Relaxed surfaces of Sr4PbAs4 (P-43n)

Miller indices refer to the conventional cell with roughly a = 13.1 Å. A slab's termination, or an adsorbate's site, needn't be the most stable one. Unless it was free, the lattice is the bulk crystal's, which may come from another functional.

A (100) slab with As2Pb4Sr6 beyond the crystal's formula (As90Pb26Sr94, net moment 2 μB), relaxed in r2SCAN+rVV10:
210
Lattice="13.0998 0 0 0 26.1995 0 0 0 35.0496" pbc="T T F"
Pb 0.098 6.583 7.224
Pb 0.063 19.598 7.232
As 1.43 4.942 9.029
Sr 4.503 5.16 9.05
As 11.779 8.062 9.093
As 8.095 5.243 9.198
Sr 8.638 8.453 9.182
Sr 11.849 11.269 9.205
Sr 1.232 14.936 9.239
As 1.509 18.15 9.164
Sr 8.821 21.076 9.193
As 11.782 21.215 9.153
As 8.428 11.572 9.313
As 4.794 14.471 9.319
Sr 7.908 15.023 9.322
Sr 4.585 17.461 9.304
Sr 12.107 24.371 9.31
As 11.151 1.534 9.407
Sr 1.124 1.623 9.363
Sr 5.332 11.254 9.383
As 11.263 14.732 9.402
As 7.921 18.168 9.353
As 1.914 24.588 9.423
As 5.015 8.161 9.487
As 1.823 11.471 9.453
Sr 8.14 2.299 9.581
Sr 11.346 4.877 9.751
Sr 1.82 8.307 9.848
Sr 11.359 17.943 9.772
Sr 1.721 21.367 9.8
Pb 3.916 26.022 10.485
Pb 6.15 19.967 10.631
Pb 9.53 25.856 10.693
Pb 6.618 6.584 10.995
Pb 3.252 13.092 11.012
Pb 9.855 13.097 10.99
Sr 1.872 4.685 12.217
As 1.99 1.588 12.282
As 5.031 4.851 12.312
Sr 11.277 8.286 12.281
Sr 1.911 17.931 12.285
As 8.02 21.236 12.296
Sr 11.209 21.479 12.301
As 5.011 18.177 12.424
As 11.299 24.585 12.376
As 8.335 1.47 12.541
As 8.165 8.076 12.543
As 11.29 11.414 12.51
As 1.797 14.789 12.495
As 8.402 14.69 12.601
Sr 8.27 17.939 12.646
Sr 11.728 1.589 12.682
As 4.76 11.61 12.678
Sr 1.485 24.635 12.7
As 11.583 4.819 12.8
Sr 7.862 11.211 12.754
Sr 5.291 15.003 12.754
As 11.505 18.048 12.843
As 1.56 21.395 12.85
As 4.698 24.642 12.751
Sr 5.175 1.7 12.906
Sr 8.444 4.616 12.932
As 1.543 8.192 12.876
Sr 4.666 8.491 12.877
Sr 1.27 11.362 12.913
Sr 11.781 14.92 12.887
Sr 7.752 24.326 12.921
Sr 4.693 21.569 13.09
Pb 0.013 19.686 14.238
Pb 0.008 6.478 14.266
Sr 1.794 1.856 15.424
Sr 4.795 5.224 15.54
Sr 11.308 24.331 15.506
Sr 11.204 11.189 15.644
Sr 1.88 15.032 15.638
Sr 4.782 18.33 15.556
Sr 8.319 20.909 15.578
As 1.672 4.99 15.708
Sr 8.322 7.805 15.669
As 11.457 8.034 15.698
Sr 8.438 14.435 15.747
As 1.646 18.161 15.712
As 11.45 21.192 15.696
Sr 8.486 1.284 15.751
Sr 4.659 11.863 15.811
As 11.599 1.504 15.864
As 8.067 11.298 15.893
As 5.015 14.959 15.897
As 8.181 17.804 15.883
As 8.147 24.375 15.947
As 1.49 24.71 15.908
Sr 4.581 24.916 15.851
As 4.943 1.815 15.968
As 8.178 4.725 15.995
As 4.903 8.332 16.007
As 1.545 11.55 16.009
As 11.561 14.655 15.989
As 4.892 21.392 16.113
Sr 11.318 17.793 16.232
Sr 11.333 4.578 16.261
Sr 1.752 8.423 16.252
Sr 1.736 21.606 16.26
Pb 0 0.031 17.525
Pb 6.55 3.265 17.525
Pb 6.55 9.812 17.525
Pb 0 13.109 17.525
Pb 6.55 16.449 17.525
Pb 6.55 22.913 17.525
Sr 1.767 4.578 18.789
Sr 11.348 8.423 18.797
Sr 1.782 17.793 18.818
Sr 11.363 21.606 18.79
As 8.208 21.392 18.936
As 8.196 8.332 19.043
As 11.555 11.55 19.041
As 8.157 1.815 19.081
As 4.922 4.725 19.054
As 1.539 14.655 19.061
As 4.953 24.375 19.103
As 11.61 24.71 19.141
As 1.5 1.504 19.186
As 5.032 11.298 19.157
Sr 8.441 11.863 19.239
As 8.085 14.959 19.152
As 4.919 17.804 19.167
Sr 8.519 24.916 19.198
Sr 4.614 1.284 19.299
As 11.428 4.99 19.341
Sr 4.662 14.435 19.303
As 11.454 18.161 19.337
Sr 4.778 7.805 19.381
As 1.643 8.034 19.352
Sr 1.896 11.189 19.405
Sr 11.22 15.032 19.411
As 1.65 21.192 19.354
Sr 8.304 5.224 19.509
Sr 8.318 18.33 19.494
Sr 4.781 20.909 19.472
Sr 1.791 24.331 19.544
Sr 11.306 1.856 19.626
Pb 13.092 6.478 20.783
Pb 13.087 19.686 20.811
Sr 8.407 21.569 21.96
Sr 7.925 1.7 22.143
Sr 4.656 4.616 22.118
Sr 11.83 11.362 22.137
Sr 5.348 24.326 22.129
As 1.517 4.819 22.25
As 11.557 8.192 22.173
Sr 8.434 8.491 22.172
Sr 1.319 14.92 22.163
As 1.595 18.048 22.207
As 11.54 21.395 22.2
Sr 5.238 11.211 22.295
Sr 7.809 15.003 22.295
As 8.401 24.642 22.298
Sr 1.372 1.589 22.368
As 8.34 11.61 22.372
As 4.698 14.69 22.448
Sr 4.829 17.939 22.404
Sr 11.615 24.635 22.35
As 4.764 1.47 22.509
As 4.935 8.076 22.506
As 1.81 11.414 22.539
As 11.303 14.789 22.555
As 8.089 18.177 22.626
As 8.068 4.851 22.737
Sr 1.891 21.479 22.749
As 1.801 24.585 22.674
As 11.11 1.588 22.768
Sr 11.228 4.685 22.833
Sr 1.823 8.286 22.769
Sr 11.188 17.931 22.765
As 5.08 21.236 22.753
Pb 9.847 13.092 24.038
Pb 6.482 6.584 24.055
Pb 3.244 13.097 24.06
Pb 6.95 19.967 24.419
Pb 3.57 25.856 24.357
Pb 9.184 26.022 24.565
Sr 11.279 8.307 25.202
Sr 11.379 21.367 25.249
Sr 1.754 4.877 25.299
Sr 1.741 17.943 25.278
Sr 4.96 2.299 25.469
As 1.949 1.534 25.643
As 8.084 8.161 25.563
As 11.277 11.471 25.597
As 1.836 14.732 25.647
As 11.186 24.588 25.627
Sr 11.976 1.623 25.686
Sr 7.768 11.254 25.667
As 4.672 11.572 25.737
As 8.306 14.471 25.731
Sr 5.192 15.023 25.727
Sr 8.515 17.461 25.745
As 5.179 18.168 25.696
Sr 0.992 24.371 25.74
Sr 1.251 11.269 25.844
Sr 11.868 14.936 25.81
As 5.005 5.243 25.851
Sr 4.462 8.453 25.868
As 11.591 18.15 25.885
Sr 4.279 21.076 25.856
As 1.318 21.215 25.897
As 11.67 4.942 26.021
Sr 8.597 5.16 26
As 1.321 8.062 25.957
Pb 13.001 6.583 27.826
Pb 13.037 19.598 27.817

A (100) slab with As2Pb5Sr4 beyond the crystal's formula (As94Pb28Sr96), relaxed in r2SCAN+rVV10:
218
Lattice="18.5259 0 0 0 18.5259 0 0 0 35.0496" pbc="T T F"
Pb 6.868 6.916 7.319
Pb 18.459 9.258 7.331
Pb 9.237 18.512 7.26
Pb 2.354 2.282 7.374
Pb 16.255 16.198 7.38
Sr 11.15 4.489 8.993
Sr 16.646 4.797 8.998
Sr 1.845 13.775 9.019
Sr 7.068 14.417 9.005
As 9.204 1.984 9.131
As 9.022 6.947 9.087
As 9.383 16.42 9.051
As 0.274 2.456 9.168
As 0.074 7.254 9.163
As 18.472 11.286 9.176
As 18.276 16.088 9.2
As 4.306 2.244 9.298
As 13.91 6.796 9.307
As 4.908 6.967 9.318
As 4.826 11.698 9.29
As 14.274 16.348 9.264
As 13.944 2.395 9.37
As 13.466 11.511 9.406
Sr 11.978 14.304 9.368
Sr 6.814 4.2 9.507
Sr 11.659 8.902 9.478
As 4.521 16.131 9.474
Sr 2.396 5.052 9.561
Sr 16.044 13.397 9.593
Sr 6.57 0.081 9.687
Sr 16.401 0.371 9.683
Sr 2.645 9.267 9.695
Sr 15.8 9.345 9.746
Sr 2.101 18.21 9.713
Sr 11.931 18.504 9.654
Sr 6.894 9.284 9.833
Pb 13.903 4.615 10.818
Pb 4.578 13.819 10.891
Sr 9.276 6.604 12.238
Sr 8.993 16.387 12.245
Sr 9.589 2.144 12.315
Sr 18.517 2.69 12.342
As 11.638 4.551 12.327
Sr 18.216 7.118 12.333
As 6.921 13.997 12.305
As 16.136 4.75 12.359
Sr 0.284 11.373 12.362
As 2.361 13.73 12.386
Sr 0.006 15.851 12.364
Sr 4.187 2.37 12.496
Sr 5.034 6.832 12.532
Sr 13.466 11.634 12.478
As 11.559 14.116 12.48
Sr 14.355 16.171 12.469
As 7.003 4.419 12.584
As 2.276 4.839 12.64
As 11.348 9.306 12.567
Sr 9.28 11.972 12.607
As 16.355 0.036 12.744
As 16.277 13.703 12.658
As 11.724 18.432 12.745
As 6.827 0.072 12.757
As 2.458 9.175 12.79
As 7.045 9.286 12.829
As 16.089 9.333 12.829
As 2.198 18.49 12.764
Sr 13.986 2.104 12.92
Sr 13.777 7.173 12.898
Sr 4.56 16.423 12.912
Sr 4.705 11.343 13.014
Pb 6.955 2.307 14.243
Pb 11.579 16.184 14.208
Pb 0.009 0.012 14.287
Pb 2.305 6.953 14.295
Pb 9.287 9.186 14.285
Pb 16.193 11.58 14.293
Sr 11.331 4.702 15.441
Sr 16.459 4.537 15.465
Sr 7.176 13.816 15.485
Sr 2.066 13.993 15.513
As 9.166 2.442 15.745
As 9.385 16.031 15.743
As 18.515 2.193 15.807
As 0.11 6.789 15.797
As 9.29 7.039 15.813
As 9.278 11.44 15.767
As 18.409 11.733 15.798
As 0.016 16.349 15.808
As 4.851 2.262 15.898
As 4.428 6.977 15.919
As 14.089 11.532 15.929
As 13.682 16.246 15.871
As 13.782 2.403 16.027
Sr 2.392 4.175 16.016
Sr 6.875 5.058 15.998
As 14 6.861 16.006
Sr 11.677 13.469 16.027
Sr 16.155 14.348 16.011
As 4.747 16.097 16.008
Sr 15.822 0.021 16.14
Sr 11.415 0.322 16.119
As 4.542 11.678 16.082
Sr 7.129 18.156 16.099
Sr 16.392 8.906 16.15
Sr 6.558 9.267 16.16
Sr 11.978 9.254 16.168
Sr 2.139 9.622 16.17
Sr 2.716 18.49 16.156
Pb 13.888 4.641 17.495
Pb 4.639 13.916 17.555
Sr 18.164 2.13 18.919
Sr 9.275 2.697 18.867
Sr 18.499 6.541 18.919
Sr 9.629 7.122 18.909
Sr 8.91 11.413 18.904
Sr 0.022 11.978 18.926
Sr 9.254 15.822 18.857
Sr 0.325 16.388 18.927
Sr 5.064 2.38 19.038
As 16.091 4.521 19.021
As 11.67 4.726 18.986
Sr 4.181 6.864 19.047
As 6.865 13.803 19.039
As 2.409 14.02 19.03
Sr 13.479 16.12 18.999
As 6.984 4.833 19.128
Sr 14.36 11.642 19.058
As 11.529 13.712 19.135
As 2.269 4.41 19.154
As 16.245 14.118 19.165
As 7.051 18.497 19.207
As 2.454 0.103 19.287
As 6.802 9.16 19.273
As 16.348 9.247 19.263
As 2.206 9.274 19.269
As 11.73 9.382 19.269
As 16.028 18.403 19.285
As 11.436 18.51 19.265
Sr 13.817 2.086 19.546
Sr 13.994 7.198 19.551
Sr 4.546 11.339 19.585
Sr 4.712 16.465 19.614
Pb 2.311 2.304 20.8
Pb 6.958 6.954 20.762
Pb 0.015 9.257 20.774
Pb 11.584 11.602 20.767
Pb 16.186 16.216 20.831
Pb 9.184 18.5 20.755
Sr 11.343 4.55 22.045
Sr 16.423 4.697 22.128
Sr 2.109 13.809 22.136
Sr 7.181 14.019 22.149
As 9.285 2.213 22.214
As 9.335 11.704 22.224
As 0.076 2.433 22.283
As 9.179 6.802 22.269
As 18.493 7.061 22.291
As 0.039 11.441 22.311
As 18.432 16.07 22.301
As 4.843 6.98 22.413
As 13.708 11.52 22.399
Sr 11.975 18.514 22.427
As 4.422 2.253 22.463
Sr 6.833 4.222 22.516
As 9.309 16.449 22.485
Sr 2.372 5.069 22.555
Sr 16.176 13.446 22.582
Sr 11.638 14.335 22.572
As 14.122 16.239 22.566
As 14.001 2.347 22.735
As 13.733 6.907 22.67
Sr 11.374 8.981 22.695
Sr 2.7 9.272 22.708
Sr 15.854 9.261 22.693
Sr 7.123 9.574 22.718
As 4.758 11.656 22.693
As 4.558 16.154 22.725
Sr 2.149 18.201 22.734
Sr 16.389 0.27 22.798
Sr 6.612 18.513 22.819
Pb 13.825 4.687 24.158
Pb 4.624 13.887 24.233
Sr 9.287 2.365 25.213
Sr 18.214 7.16 25.339
Sr 9.349 11.993 25.306
Sr 0.084 2.691 25.355
Sr 9.271 6.616 25.361
Sr 0.377 11.39 25.371
Sr 18.507 15.861 25.394
Sr 4.205 2.447 25.542
Sr 5.057 6.865 25.491
Sr 13.4 11.751 25.462
As 16.136 4.74 25.574
As 11.515 14.326 25.644
Sr 8.907 16.133 25.575
As 6.973 4.353 25.731
As 2.4 13.849 25.676
As 6.8 13.882 25.75
Sr 14.307 15.816 25.678
As 11.702 4.432 25.756
As 2.249 4.955 25.753
As 16.351 13.519 25.786
As 1.987 0.06 25.917
As 2.462 8.988 25.883
As 7.258 9.189 25.889
As 11.29 9.319 25.879
As 16.094 9.514 25.856
As 6.95 0.242 25.967
Sr 14.419 2.194 26.039
Sr 13.779 7.42 26.033
As 16.424 18.408 25.994
Sr 4.802 11.143 26.053
Sr 4.491 16.639 26.059
Pb 6.923 2.397 27.733
Pb 2.286 6.907 27.676
Pb 9.261 9.332 27.721
Pb 16.203 11.539 27.673
Pb 18.515 0.028 27.787

A (100) slab with As2Pb5Sr4 beyond the crystal's formula (As94Pb28Sr96, net moment 1.8 μB), relaxed in r2SCAN+rVV10:
218
Lattice="18.5259 0 0 0 18.5259 0 0 0 35.0496" pbc="T T F"
Pb 6.87 6.932 7.28
Pb 18.47 9.254 7.342
Pb 9.238 18.507 7.253
Pb 2.356 2.283 7.374
Pb 16.254 16.199 7.384
Sr 11.127 4.512 8.989
Sr 16.646 4.798 9.004
Sr 1.848 13.756 9.017
Sr 7.06 14.416 8.998
As 9.384 16.415 9.043
As 9.214 1.972 9.117
As 9.043 6.934 9.125
As 0.277 2.453 9.164
As 0.069 7.254 9.174
As 18.463 11.285 9.18
As 18.278 16.083 9.194
As 4.303 2.242 9.285
As 13.911 6.795 9.318
As 4.818 11.72 9.295
As 14.276 16.345 9.265
As 13.951 2.383 9.375
Sr 6.814 4.27 9.445
As 4.886 6.956 9.359
As 13.46 11.513 9.415
Sr 11.975 14.3 9.367
Sr 11.636 8.89 9.493
As 4.528 16.15 9.484
Sr 2.407 5.058 9.575
Sr 16.039 13.389 9.601
Sr 6.574 0.101 9.692
Sr 16.404 0.376 9.69
Sr 2.669 9.253 9.702
Sr 15.793 9.343 9.747
Sr 2.101 18.206 9.721
Sr 11.932 18.503 9.657
Sr 6.894 9.241 9.766
Pb 13.897 4.605 10.813
Pb 4.575 13.836 10.894
Sr 9.28 6.598 12.223
Sr 8.993 16.387 12.237
Sr 9.584 2.149 12.302
Sr 18.517 2.689 12.347
As 11.647 4.539 12.337
Sr 18.214 7.115 12.341
As 6.919 14.003 12.305
As 16.133 4.743 12.36
Sr 0.283 11.372 12.36
As 2.358 13.736 12.385
Sr 0.004 15.851 12.366
Sr 4.195 2.382 12.485
Sr 5.043 6.837 12.515
Sr 13.462 11.633 12.482
As 11.553 14.117 12.483
Sr 14.352 16.171 12.474
As 7.001 4.406 12.567
As 11.368 9.297 12.595
Sr 9.27 11.958 12.592
As 16.356 0.033 12.747
As 2.268 4.836 12.655
As 16.275 13.703 12.664
As 6.832 0.077 12.763
As 2.451 9.178 12.802
As 7.059 9.294 12.795
As 16.088 9.334 12.834
As 11.719 18.43 12.75
As 2.2 18.497 12.768
Sr 13.985 2.104 12.925
Sr 13.78 7.162 12.898
Sr 4.564 16.433 12.917
Sr 4.715 11.34 12.993
Pb 6.957 2.313 14.241
Pb 11.573 16.184 14.21
Pb 0.01 0.011 14.291
Pb 2.314 6.954 14.295
Pb 9.281 9.178 14.275
Pb 16.192 11.579 14.295
Sr 11.327 4.704 15.443
Sr 16.461 4.537 15.467
Sr 7.18 13.815 15.481
Sr 2.067 13.993 15.51
As 9.163 2.441 15.748
As 18.512 2.191 15.812
As 0.117 6.791 15.797
As 9.285 7.04 15.817
As 9.272 11.435 15.759
As 18.403 11.736 15.799
As 9.39 16.033 15.753
As 0.016 16.348 15.81
As 4.855 2.264 15.896
As 4.429 6.981 15.92
As 14.091 11.536 15.93
As 13.679 16.246 15.869
As 13.781 2.402 16.034
Sr 2.391 4.173 16.014
Sr 6.876 5.061 15.998
As 14 6.855 16.011
Sr 11.669 13.464 16.024
Sr 16.153 14.349 16.014
As 4.748 16.099 16.013
Sr 15.823 0.02 16.142
Sr 11.412 0.322 16.126
As 4.542 11.684 16.07
Sr 7.133 18.161 16.101
Sr 16.393 8.904 16.152
Sr 6.56 9.271 16.15
Sr 11.976 9.254 16.151
Sr 2.139 9.626 16.165
Sr 2.718 18.493 16.157
Pb 13.887 4.637 17.499
Pb 4.639 13.915 17.551
Sr 18.17 2.128 18.923
Sr 9.28 2.695 18.876
Sr 18.503 6.539 18.918
Sr 9.634 7.124 18.909
Sr 8.909 11.41 18.894
Sr 0.02 11.977 18.926
Sr 9.253 15.824 18.875
Sr 0.327 16.389 18.93
Sr 5.066 2.381 19.039
As 16.093 4.52 19.017
As 11.676 4.727 18.997
Sr 4.178 6.867 19.048
As 6.862 13.8 19.035
As 2.41 14.018 19.022
Sr 13.474 16.127 19
As 6.987 4.83 19.127
Sr 14.359 11.643 19.056
As 11.533 13.71 19.131
As 2.271 4.405 19.155
As 16.244 14.122 19.169
As 7.052 18.503 19.203
As 2.453 0.107 19.288
As 6.802 9.153 19.268
As 16.346 9.247 19.263
As 2.203 9.278 19.264
As 11.733 9.389 19.261
As 16.03 18.401 19.285
As 11.431 18.516 19.271
Sr 13.816 2.083 19.553
Sr 13.993 7.197 19.552
Sr 4.548 11.336 19.583
Sr 4.715 16.469 19.611
Pb 2.319 2.302 20.806
Pb 6.96 6.946 20.758
Pb 0.015 9.255 20.771
Pb 11.581 11.603 20.762
Pb 16.184 16.22 20.833
Pb 9.176 18.506 20.764
Sr 11.339 4.542 22.064
Sr 16.433 4.694 22.124
Sr 2.11 13.81 22.13
Sr 7.17 14.015 22.149
As 9.295 2.2 22.248
As 9.335 11.704 22.217
As 0.08 2.429 22.279
As 9.181 6.81 22.255
As 18.5 7.059 22.287
As 0.036 11.439 22.308
As 18.43 16.074 22.298
As 4.841 6.99 22.396
As 13.706 11.52 22.391
Sr 11.961 18.523 22.443
As 4.411 2.256 22.483
Sr 6.839 4.214 22.532
As 9.3 16.427 22.455
Sr 2.385 5.063 22.567
Sr 16.174 13.447 22.579
Sr 11.637 14.337 22.566
As 14.122 16.243 22.565
As 14.006 2.348 22.736
As 13.738 6.909 22.671
Sr 11.373 8.982 22.695
Sr 2.699 9.273 22.703
Sr 15.853 9.263 22.69
Sr 7.121 9.575 22.709
As 4.752 11.659 22.692
As 4.547 16.145 22.714
Sr 2.154 18.206 22.749
Sr 16.388 0.272 22.807
Sr 6.608 18.51 22.834
Pb 13.841 4.689 24.155
Pb 4.614 13.894 24.238
Sr 9.246 2.365 25.28
Sr 18.209 7.16 25.331
Sr 9.347 11.999 25.303
Sr 0.104 2.687 25.353
Sr 9.257 6.593 25.353
Sr 0.382 11.387 25.364
Sr 18.506 15.861 25.392
Sr 5.064 6.855 25.476
Sr 13.392 11.755 25.453
Sr 4.275 2.448 25.605
As 16.154 4.733 25.563
As 11.516 14.331 25.635
Sr 8.895 16.155 25.558
As 6.962 4.375 25.69
As 2.388 13.843 25.672
As 6.8 13.881 25.738
Sr 14.303 15.819 25.681
As 11.724 4.441 25.752
As 2.247 4.959 25.766
As 16.347 13.517 25.787
As 1.975 0.051 25.933
As 6.939 0.22 25.929
As 2.459 8.986 25.886
As 7.258 9.194 25.876
As 11.289 9.328 25.873
As 16.088 9.512 25.861
Sr 14.418 2.202 26.047
Sr 13.76 7.416 26.034
Sr 4.804 11.144 26.047
As 16.42 18.407 26.004
Sr 4.515 16.662 26.063
Pb 2.287 6.906 27.676
Pb 9.256 9.322 27.71
Pb 16.203 11.538 27.668
Pb 18.509 0.028 27.796
Pb 6.939 2.395 27.771

A (100) slab with As2Pb3Sr4 beyond the crystal's formula (As94Pb26Sr96, net moment 1.9 μB), relaxed in r2SCAN+rVV10:
216
Lattice="13.0998 0 0 0 26.1995 0 0 0 35.0496" pbc="T T F"
Pb 0.019 6.559 7.229
Pb 13.077 19.63 7.194
Sr 8.635 21.067 9.023
As 1.385 4.996 9.076
As 11.759 8.08 9.085
As 1.391 18.114 9.124
As 11.703 21.258 9.076
Sr 1.156 1.841 9.163
Sr 4.516 4.718 9.161
Sr 8.62 8.429 9.162
Sr 11.878 11.269 9.191
Sr 1.252 14.959 9.192
Sr 4.502 17.782 9.151
As 5.094 21.14 9.247
As 4.912 1.487 9.278
As 8.167 5.208 9.33
As 8.38 11.57 9.32
As 4.724 14.638 9.318
Sr 7.826 14.945 9.344
Sr 12.109 24.401 9.315
As 11.172 1.474 9.369
As 4.996 8.071 9.372
Sr 5.276 11.184 9.363
As 1.852 11.453 9.412
As 11.272 14.713 9.418
As 8.102 18.052 9.448
Sr 5.087 24.207 9.425
As 1.985 24.588 9.433
Sr 7.953 2.245 9.517
Sr 1.824 21.259 9.71
Sr 11.312 4.858 9.788
Sr 1.843 8.248 9.802
Sr 11.34 17.931 9.754
Pb 9.499 25.885 10.658
Pb 6.558 6.595 10.935
Pb 3.328 0.153 10.97
Pb 3.256 13.115 10.956
Pb 9.855 13.072 10.972
Pb 6.517 19.647 10.954
Sr 1.865 4.804 12.247
Sr 1.846 17.896 12.243
Sr 11.236 21.424 12.201
Sr 11.254 8.301 12.257
As 1.708 1.686 12.405
As 8.107 21.301 12.367
As 11.233 24.55 12.387
As 5.001 5.011 12.459
As 8.136 8.08 12.515
As 11.319 11.421 12.496
As 1.808 14.769 12.501
As 4.96 18.148 12.502
As 8.427 1.498 12.578
As 4.735 11.596 12.632
As 8.367 14.594 12.636
As 4.779 24.716 12.605
Sr 11.638 1.584 12.691
Sr 7.838 11.205 12.736
Sr 5.263 15.001 12.72
Sr 5.369 1.912 12.78
As 11.596 4.819 12.838
Sr 8.45 17.725 12.833
As 11.571 18.005 12.829
As 1.523 21.338 12.791
Sr 1.299 24.475 12.813
Sr 8.458 4.7 12.888
As 1.525 8.2 12.852
Sr 4.663 8.455 12.872
Sr 1.307 11.356 12.884
Sr 11.816 14.846 12.872
Sr 4.651 21.574 12.853
Sr 7.865 24.388 12.988
Pb 13.091 6.522 14.28
Pb 0.003 19.681 14.256
Sr 1.829 1.897 15.54
Sr 4.794 5.271 15.606
Sr 8.304 7.832 15.635
Sr 11.211 11.195 15.627
Sr 1.888 15.02 15.629
Sr 4.79 18.385 15.624
Sr 8.316 20.937 15.557
Sr 11.273 24.306 15.551
As 1.666 5.023 15.718
As 11.437 8.053 15.706
As 1.656 18.159 15.709
As 11.443 21.182 15.71
Sr 8.486 1.319 15.77
Sr 4.66 11.842 15.772
Sr 8.442 14.387 15.772
Sr 4.623 24.934 15.791
As 11.597 1.503 15.904
As 4.985 1.828 15.895
As 8.073 11.292 15.883
As 5.027 14.947 15.874
As 1.514 24.673 15.936
As 8.193 4.732 16.002
As 4.903 8.367 16.003
As 1.545 11.56 15.996
As 11.56 14.651 15.986
As 8.198 17.855 15.984
As 4.927 21.48 15.958
As 8.145 24.411 15.999
Sr 11.339 4.604 16.249
Sr 11.344 17.769 16.247
Sr 1.76 8.441 16.254
Sr 1.772 21.566 16.258
Pb 0 0.007 17.525
Pb 6.55 3.273 17.525
Pb 6.55 9.83 17.525
Pb 0 13.106 17.525
Pb 6.55 16.403 17.525
Pb 6.55 22.901 17.525
Sr 1.761 4.604 18.8
Sr 11.34 8.441 18.796
Sr 1.756 17.769 18.803
Sr 11.327 21.566 18.792
As 4.907 4.732 19.048
As 8.197 8.367 19.047
As 1.503 1.503 19.145
As 11.555 11.56 19.054
As 1.539 14.651 19.064
As 4.901 17.855 19.066
As 8.172 21.48 19.092
As 4.955 24.411 19.05
As 11.586 24.673 19.114
As 8.115 1.828 19.155
As 5.027 11.292 19.167
As 8.073 14.947 19.176
Sr 4.613 1.319 19.28
As 11.434 5.023 19.332
As 1.663 8.053 19.343
Sr 8.439 11.842 19.277
Sr 4.657 14.387 19.277
As 11.444 18.159 19.341
As 1.656 21.182 19.34
Sr 8.477 24.934 19.259
Sr 8.305 5.271 19.443
Sr 4.796 7.832 19.414
Sr 1.889 11.195 19.423
Sr 11.211 15.02 19.421
Sr 8.309 18.385 19.425
Sr 11.27 1.897 19.51
Sr 4.784 20.937 19.493
Sr 1.827 24.306 19.499
Pb 0.009 6.522 20.77
Pb 13.097 19.681 20.793
Sr 5.235 24.388 22.061
Sr 4.642 4.7 22.162
As 1.504 4.819 22.211
As 11.574 8.2 22.197
Sr 8.437 8.455 22.177
Sr 11.793 11.356 22.166
Sr 1.284 14.846 22.178
Sr 4.649 17.725 22.217
As 1.528 18.005 22.22
Sr 8.449 21.574 22.197
Sr 11.801 24.475 22.236
Sr 7.73 1.912 22.269
Sr 5.262 11.205 22.313
Sr 7.837 15.001 22.329
As 11.577 21.338 22.258
Sr 1.462 1.584 22.359
As 8.364 11.596 22.418
As 4.732 14.594 22.414
As 8.321 24.716 22.445
As 4.672 1.498 22.472
As 4.964 8.08 22.534
As 11.292 14.769 22.548
As 8.139 18.148 22.548
As 11.391 1.686 22.645
As 8.099 5.011 22.59
As 1.781 11.421 22.554
As 4.993 21.301 22.682
As 1.867 24.55 22.663
Sr 11.235 4.804 22.803
Sr 1.845 8.301 22.792
Sr 11.254 17.896 22.806
Sr 1.864 21.424 22.849
Pb 9.772 0.153 24.08
Pb 6.542 6.595 24.114
Pb 3.244 13.072 24.078
Pb 9.844 13.115 24.094
Pb 6.583 19.647 24.095
Pb 3.601 25.885 24.392
Sr 11.257 8.248 25.248
Sr 1.787 4.858 25.262
Sr 1.76 17.931 25.296
Sr 11.276 21.259 25.339
Sr 5.146 2.245 25.532
As 11.248 11.453 25.638
As 1.827 14.713 25.632
As 4.998 18.052 25.601
Sr 8.013 24.207 25.625
As 11.115 24.588 25.617
As 1.928 1.474 25.68
As 4.933 5.208 25.719
As 8.104 8.071 25.678
Sr 7.824 11.184 25.686
As 4.72 11.57 25.73
As 8.376 14.638 25.731
Sr 5.274 14.945 25.706
Sr 0.991 24.401 25.734
As 8.188 1.487 25.772
As 8.006 21.14 25.803
Sr 11.944 1.841 25.887
Sr 8.584 4.718 25.889
Sr 4.479 8.429 25.888
Sr 1.222 11.269 25.859
Sr 11.847 14.959 25.857
Sr 8.597 17.782 25.899
As 11.709 18.114 25.926
As 11.715 4.996 25.974
As 1.341 8.08 25.964
Sr 4.465 21.067 26.027
As 1.397 21.258 25.974
Pb 13.08 6.559 27.821
Pb 0.022 19.63 27.856
